Relaxed surfaces of Sr2AuSb (Fm-3m)

Miller indices refer to the conventional cell with roughly a = 7.8 Å. A slab's termination, or an adsorbate's site, needn't be the most stable one. Unless it was free, the lattice is the bulk crystal's, which may come from another functional.

A (111) slab (6 Au, 6 Sb and 12 Sr atoms), relaxed in r2SCAN+rVV10:
24
Lattice="5.5397 0 0 0 9.595 0 0 0 28.9694" pbc="T T F"
Au 0 9.585 8.029
Sr 2.77 8.169 8.745
Sr 0 3.033 8.863
Sb 0 6.308 9.771
Sb 2.77 1.68 9.991
Sr 2.77 4.846 11.137
Sr 0 9.548 11.121
Au 0 3.202 12.194
Au 2.77 8.003 12.168
Sr 0 6.371 13.326
Sr 2.77 1.626 13.36
Sb 0 0 14.485
Sb 2.77 4.797 14.485
Sr 0 3.224 15.644
Sr 2.77 7.969 15.61
Au 2.77 1.592 16.801
Au 0 6.393 16.776
Sr 0 0.047 17.849
Sr 2.77 4.749 17.832
Sb 2.77 7.915 18.979
Sb 0 3.287 19.198
Sr 0 6.562 20.106
Sr 2.77 1.426 20.224
Au 0 0.01 20.941

A (111) slab (3 Au, 3 Sb and 6 Sr atoms), relaxed in r2SCAN+rVV10 with the first 4 atoms held:
12
Lattice="5.5397 0 0 -2.7698 4.7975 0 0 0 27.8386" pbc="T T F"
Au 0 3.198 12.223
Sr 2.77 1.599 13.354
Sb 0 0 14.485
Sr 0 3.198 15.615
Au 0 0 8.006
Sr 0 3.198 8.562
Sb 2.77 1.599 10.017
Sr 0 0 11.052
Au 2.77 1.599 16.785
Sr 0 0 17.77
Sb 0 3.198 19.272
Sr 2.77 1.599 19.983

A (110) slab (6 Au, 6 Sb and 12 Sr atoms), relaxed in r2SCAN+rVV10:
24
Lattice="5.5397 0 0 0 7.8343 0 0 0 29.2492" pbc="T T F"
Sr 2.77 1.998 7.739
Sb 0 3.917 7.655
Sr 2.77 5.836 7.739
Au 0 0 7.955
Sb 2.77 0 10.448
Au 2.77 3.917 10.414
Sr 0 1.982 10.469
Sr 0 5.852 10.469
Au 0 0 13.246
Sr 2.77 1.958 13.23
Sr 2.77 5.877 13.23
Sb 0 3.917 13.262
Sb 2.77 0 15.987
Sr 0 1.959 16.019
Au 2.77 3.917 16.003
Sr 0 5.875 16.019
Au 0 0 18.835
Sr 2.77 1.935 18.78
Sb 0 3.917 18.802
Sr 2.77 5.899 18.78
Au 2.77 3.917 21.294
Sr 0 1.919 21.51
Sr 0 5.915 21.51
Sb 2.77 0 21.594

A (331) slab (14 Au, 14 Sb and 28 Sr atoms), relaxed in r2SCAN+rVV10:
56
Lattice="11.0793 0 0 2.7698 12.0734 0 0 0 27.9811" pbc="T T F"
Au 2.772 11.981 7.996
Sr 5.404 10.282 8.204
Sr 11.21 10.291 8.199
Sb 8.308 8.512 8.475
Sb 2.764 8.257 8.552
Sr 11.009 6.498 9.031
Sr 5.598 6.497 9.059
Au 2.803 4.538 9.718
Au 8.287 4.518 9.728
Sr 11.106 2.43 9.846
Sr 5.515 2.558 9.995
Sb 2.845 0.622 10.442
Sb 8.233 0.662 10.41
Sr 2.757 10.814 10.904
Sr 8.321 10.776 10.949
Au 5.525 8.922 11.23
Au 11.093 8.911 11.235
Sr 2.769 7.011 11.709
Sr 8.311 7.046 11.694
Sb 11.055 5.054 12.072
Sb 5.568 5.087 12.155
Sr 2.757 3.185 12.653
Sr 8.322 3.152 12.673
Au 5.544 1.298 13.11
Au 11.08 1.287 13.086
Sr 5.547 11.443 13.594
Sr 11.074 11.465 13.6
Sb 2.762 9.544 13.969
Sb 8.317 9.519 14.012
Sr 5.532 7.621 14.387
Sr 11.085 7.598 14.381
Au 2.766 5.692 14.871
Au 8.309 5.703 14.895
Sr 5.553 3.805 15.328
Sr 11.067 3.837 15.308
Sb 2.742 1.903 15.826
Sb 8.333 1.936 15.909
Sr 2.768 12.017 16.287
Sr 8.31 12.052 16.272
Au 11.066 10.152 16.746
Au 5.554 10.141 16.751
Sr 2.759 8.288 17.032
Sr 8.322 8.249 17.077
Sb 5.465 6.368 17.539
Sb 11.156 6.328 17.572
Sr 2.795 4.432 17.987
Sr 8.283 4.56 18.135
Au 5.507 2.452 18.264
Au 11.102 2.471 18.253
Sr 2.712 0.493 18.922
Sr 8.38 0.492 18.95
Sb 8.315 10.806 19.429
Sb 2.771 10.551 19.506
Sr 5.675 8.781 19.777
Sr 10.949 8.772 19.782
Au 8.307 7.083 19.985

A (321) slab (10 Au, 10 Sb and 20 Sr atoms), relaxed in r2SCAN+rVV10:
40
Lattice="9.595 0 0 3.1983 11.9671 0 0 0 24.8221" pbc="T T F"
Sr 9.492 6.622 7.669
Sr 3.053 0.841 7.83
Sb 1.324 3.608 7.76
Au 7.768 9.736 7.887
Sb 6.443 6.149 8.724
Sr 7.89 3.088 8.78
Sr 4.79 9.038 8.783
Au 0.056 0.102 9.034
Sr 3.351 5.355 9.619
Sb 11.284 8.421 9.731
Sr 9.68 11.364 9.788
Au 4.962 2.264 9.881
Au 9.671 5.148 10.674
Sb 6.355 11.173 10.767
Sr 1.48 2.19 10.934
Sr 8.037 8.142 10.923
Sb 7.854 1.706 11.937
Sr 6.504 4.802 11.868
Au 4.819 7.703 11.869
Sr 3.175 10.719 11.971
Sb 3.34 4.278 12.885
Sr 11.217 7.232 12.851
Sr 4.69 1.182 12.954
Au 9.574 10.248 12.953
Sr 9.714 3.793 13.888
Sr 6.355 9.809 13.899
Au 1.523 0.835 14.149
Sb 8.038 6.778 14.055
Au 6.232 3.719 14.942
Sr 4.712 6.586 15.034
Sb 3.109 9.529 15.091
Sr 7.843 0.628 15.203
Au 11.138 5.881 15.788
Sr 3.304 2.895 16.042
Sr 9.603 8.912 16.039
Sb 7.95 11.802 16.098
Au 6.625 8.215 16.936
Sr 8.141 5.142 16.993
Sb 9.87 2.375 17.062
Sr 4.9 11.328 17.153
